Relaxed crystal structures

Hg3S2F2 (I213), relaxed in PBE:
{"group": "I2_13", "cell": {"a": 8.4}, "sites": [["Hg", "12b", 0.3297, 0, 0.25], ["S", "8a", 0.2828, 0.2828, 0.2828], ["F", "8a", 0.015, 0.015, 0.015]]}

LuSF (P63/mmc), relaxed in PBE:
{"group": "P6_3/mmc", "cell": {"a": 4, "c": 16.483}, "sites": [["Lu", "2a", 0, 0, 0], ["Lu", "2c", "1/3", "2/3", 0.25], ["S", "4f", "1/3", "2/3", 0.0857], ["F", "2b", 0, 0, 0.25], ["F", "2d", "1/3", "2/3", 0.75]]}

TbSF (P4/nmm), relaxed in PBE:
{"group": "P4/nmm", "origin": 2, "cell": {"a": 3.809, "c": 6.878}, "sites": [["Tb", "2c", 0.25, 0.25, 0.2284], ["S", "2c", 0.25, 0.25, 0.644], ["F", "2a", 0.75, 0.25, 0]]}

Sm2SF4 (R-3m), relaxed in PBE:
{"group": "R-3m", "cell": {"a": 4.042, "c": 22.172}, "sites": [["Sm", "6c", 0, 0, 0.2453], ["S", "3a", 0, 0, 0], ["F", "6c", 0, 0, 0.1394], ["F", "6c", 0, 0, 0.4275]]}

Tb2SF4 (R-3m), relaxed in PBE:
{"group": "R-3m", "cell": {"a": 3.968, "c": 21.856}, "sites": [["Tb", "6c", 0, 0, 0.245], ["S", "3a", 0, 0, 0], ["F", "6c", 0, 0, 0.1398], ["F", "6c", 0, 0, 0.4276]]}

LuSF (R-3m), relaxed in PBE:
{"group": "R-3m", "cell": {"a": 3.958, "c": 24.901}, "sites": [["Lu", "3a", 0, 0, 0], ["Lu", "3b", 0, 0, 0.5], ["S", "6c", 0, 0, 0.3907], ["F", "6c", 0, 0, 0.1521]]}

TbSF (P63/mmc), relaxed in PBE:
{"group": "P6_3/mmc", "cell": {"a": 3.959, "c": 7.622}, "sites": [["Tb", "2c", "1/3", "2/3", 0.25], ["S", "2a", 0, 0, 0], ["F", "2d", "1/3", "2/3", 0.75]]}

LuSF (Pnma), relaxed in PBE:
{"group": "Pnma", "cell": {"a": 9.39, "b": 3.995, "c": 6.075}, "sites": [["Lu", "4c", 0.0847, 0.25, 0.2444], ["S", "4c", 0.8369, 0.25, 0.4626], ["F", "4c", 0.9603, 0.25, 0.9094]]}

LuSF (P213), relaxed in PBE:
{"group": "P2_13", "cell": {"a": 6.034}, "sites": [["Lu", "4a", 0.0478, 0.0478, 0.0478], ["S", "4a", 0.3112, 0.3112, 0.3112], ["F", "4a", 0.6714, 0.6714, 0.6714]]}

Pb3SF4 (R-3m), relaxed in PBE:
{"group": "R-3m", "cell": {"a": 4.233, "c": 31.495}, "sites": [["Pb", "3b", 0, 0, 0.5], ["Pb", "6c", 0, 0, 0.2778], ["S", "3a", 0, 0, 0], ["F", "6c", 0, 0, 0.4171], ["F", "6c", 0, 0, 0.1942]]}

BiSF (P213), relaxed in PBE:
{"group": "P2_13", "cell": {"a": 6.374}, "sites": [["Bi", "4a", 0.0308, 0.0308, 0.0308], ["S", "4a", 0.3097, 0.3097, 0.3097], ["F", "4a", 0.6796, 0.6796, 0.6796]]}

DySF (Pnma), relaxed in PBE:
{"group": "Pnma", "cell": {"a": 6.54, "b": 3.74, "c": 8.337}, "sites": [["Dy", "4c", 0.2748, 0.25, 0.1095], ["S", "4c", 0.0371, 0.25, 0.8253], ["F", "4c", 0.125, 0.25, 0.4615]]}

Dy2SF4 (Immm), relaxed in PBE:
{"group": "Immm", "cell": {"a": 3.567, "b": 7.011, "c": 9.34}, "sites": [["Dy", "4i", 0, 0, 0.2228], ["S", "2b", 0, 0.5, 0.5], ["F", "8l", 0, 0.3284, 0.1769]]}

TbSF (Pnma), relaxed in PBE:
{"group": "Pnma", "cell": {"a": 6.579, "b": 3.765, "c": 8.339}, "sites": [["Tb", "4c", 0.2745, 0.25, 0.1101], ["S", "4c", 0.0367, 0.25, 0.8251], ["F", "4c", 0.1251, 0.25, 0.4601]]}
